Relaxed point defects in YLa3Mg2Se6Te2 (P21/c)

Each is one defect in a periodic cell, named by the atoms that it adds and removes. Nearby atoms may have rearranged, and its site needn't be the most stable one. Unless it was free, the lattice is the bulk crystal's, which may come from another functional.

Ca in place of one La atom (CaLa11Mg8Se24Te8Y4, charge +1), loosely relaxed in r2SCAN:
56
Lattice="8.8916 -7.2877 0.0507 8.8916 7.2877 0.0507 0.0348 0 13.49" pbc="T T T"
Y 8.807 0.022 0.096
Y 8.884 7.268 0.055
Se 10.974 -1.598 0.94
Te 6.708 -1.977 1.007
Te 6.742 5.294 0.998
Se 10.923 5.547 1.003
Mg 6.765 -4.649 1.446
Se 5.313 1.788 1.936
Se 8.725 -5.9 2.525
La 11.132 -4.057 2.542
Se 13.602 1.507 2.579
Se 8.927 1.287 2.651
La 11.185 3.222 2.769
Mg 7.237 3.215 3.079
La 6.836 -0.555 4.008
La 15.539 -0.283 4.012
Se 9.184 -2.341 4.177
Se 13.197 -2.217 4.178
Se 4.184 -2.095 4.17
Se 8.951 4.938 4.296
Mg 2.12 -1.005 5.212
Mg 11.122 -1.025 5.227
Te 2.298 1.706 5.486
Se 6.759 2.047 5.679
Se 6.754 -5.304 5.849
Te 11.047 1.655 5.967
Y 8.964 -3.724 6.679
La 4.454 -3.596 6.779
La 13.323 -3.606 6.846
Y 8.899 3.659 6.904
Te 6.848 -1.64 7.536
Se 11.008 -1.981 7.649
Se 10.994 5.389 7.674
Te 15.625 -1.702 7.908
Mg 6.714 1.014 8.175
Mg 15.668 1.017 8.307
Se 8.798 -5.014 9.221
Se 4.729 2.118 9.34
Se 13.618 2.145 9.368
Se 8.615 2.244 9.358
La 11.092 0.421 9.475
La 2.254 0.36 9.643
La 6.711 -3.251 10.75
Se 4.206 -1.562 10.943
La 6.619 4.084 10.907
Se 13.033 -1.535 10.954
Se 9.011 -1.311 11.041
Se 9.057 5.892 11.045
Mg 10.978 -2.647 12.05
Mg 11.042 4.623 12.077
Te 10.987 1.931 12.541
Se 15.706 1.659 12.595
Te 11.139 -5.337 12.719
Se 6.39 1.72 13.24
Ca 4.34 -0.298 13.509
La 13.377 0.004 13.488

Ca in place of one La atom (CaLa11Mg8Se24Te8Y4, atomic moments summing to 0.6 μB), relaxed in r2SCAN:
56
Lattice="8.8916 -7.2877 0.0507 8.8916 7.2877 0.0507 0.0348 0 13.49" pbc="T T T"
Ca 4.48 0.06 0.025
Y 8.931 7.216 0.069
Te 6.767 5.05 0.838
Te 6.701 -1.969 0.889
Se 11 -1.654 0.982
Se 2.198 -1.627 0.968
Mg 6.763 -4.659 1.466
Se 8.692 -5.97 2.556
Se 8.723 1.351 2.552
Se 4.8 1.508 2.559
Se 13.627 1.469 2.615
La 11.153 -4.144 2.671
La 11.128 3.204 2.664
Mg 6.83 3.078 2.944
La 6.658 -0.507 3.942
Se 9.117 -2.318 4.221
Se 4.146 -2.192 4.163
Se 13.193 -2.201 4.18
La 15.557 -0.299 4.184
Se 8.928 4.91 4.204
Mg 2.089 -1.031 5.153
Mg 11.081 -1.033 5.219
Te 2.163 1.66 5.732
Te 11.057 1.664 5.83
Se 6.776 1.997 5.756
Se 6.747 -5.246 5.889
La 4.412 -3.599 6.791
Y 8.927 -3.635 6.754
La 13.328 -3.648 6.816
Y 8.907 3.639 6.798
Se 10.968 5.376 7.645
Se 11.048 -1.946 7.655
Te 6.77 -1.657 7.665
Te 15.642 -1.638 7.71
Mg 6.764 1.011 8.223
Mg 15.664 1.05 8.341
Se 8.761 -4.978 9.289
Se 4.754 2.145 9.325
Se 8.726 2.26 9.273
Se 13.606 2.169 9.402
La 11.147 0.412 9.517
La 2.259 0.402 9.563
La 6.719 4.084 10.798
La 6.695 -3.21 10.855
Se 13.08 -1.518 10.964
Se 4.27 -1.419 10.954
Se 9.076 -1.312 11.013
Se 9.149 5.886 11.039
Mg 11.028 -2.632 12.068
Mg 11.181 4.71 12.127
Se 15.72 1.599 12.638
Te 11.116 1.986 12.635
Te 11.099 -5.314 12.679
Se 6.797 1.776 12.66
Y 8.903 0.034 13.536
La 13.398 -0.073 13.556

Ca in place of one La atom (CaLa11Mg8Se24Te8Y4, charge -1), relaxed in r2SCAN:
56
Lattice="8.8916 -7.2877 0.0507 8.8916 7.2877 0.0507 0.0348 0 13.49" pbc="T T T"
La 13.294 -0.061 0.138
Y 8.914 -0.04 0.063
Te 6.708 -1.989 0.924
Se 2.12 -1.652 0.899
Se 10.984 -1.74 0.987
Te 6.775 5.29 0.952
Mg 6.787 -4.68 1.513
Mg 6.714 2.603 1.525
Se 8.769 -5.913 2.529
Se 8.72 1.367 2.544
Se 4.675 1.499 2.587
Se 13.613 1.524 2.649
La 11.107 3.242 2.744
Ca 11.087 -3.986 2.952
La 6.659 -0.386 4.003
La 15.621 -0.378 4.074
Se 4.195 -2.157 4.184
Se 9.035 -2.249 4.326
Se 13.13 -2.095 4.259
Se 9.08 4.994 4.279
Mg 2.159 -1.03 5.259
Mg 11.05 -1.026 5.301
Te 11.056 1.666 5.838
Se 6.793 -5.309 5.867
Se 6.794 1.96 5.862
Te 2.151 1.625 5.961
La 4.482 3.656 6.734
Y 8.893 -3.614 6.812
Y 8.911 3.629 6.787
La 13.363 3.633 6.811
Se 11.048 -1.974 7.724
Se 11.038 5.266 7.711
Te 6.737 -1.668 7.78
Te 15.673 -1.667 7.789
Mg 6.768 1.028 8.277
Mg 15.642 1.028 8.326
Se 8.697 -4.984 9.311
Se 4.744 2.181 9.331
Se 8.756 2.273 9.297
La 2.228 0.449 9.388
Se 13.594 2.146 9.392
La 11.132 0.396 9.551
La 6.691 -3.226 10.843
La 6.724 4.06 10.812
Se 4.217 -1.484 10.913
Se 13.113 -1.492 11.008
Se 9.097 -1.363 11.027
Se 9.092 5.923 11.003
Mg 11.075 4.68 12.034
Mg 11.067 -2.641 12.073
Te 11.045 -5.355 12.409
Se 6.834 1.659 12.601
Te 11.079 1.983 12.633
Se 15.642 1.633 12.652
Y 8.926 -7.255 13.51
La 4.451 0.063 13.483
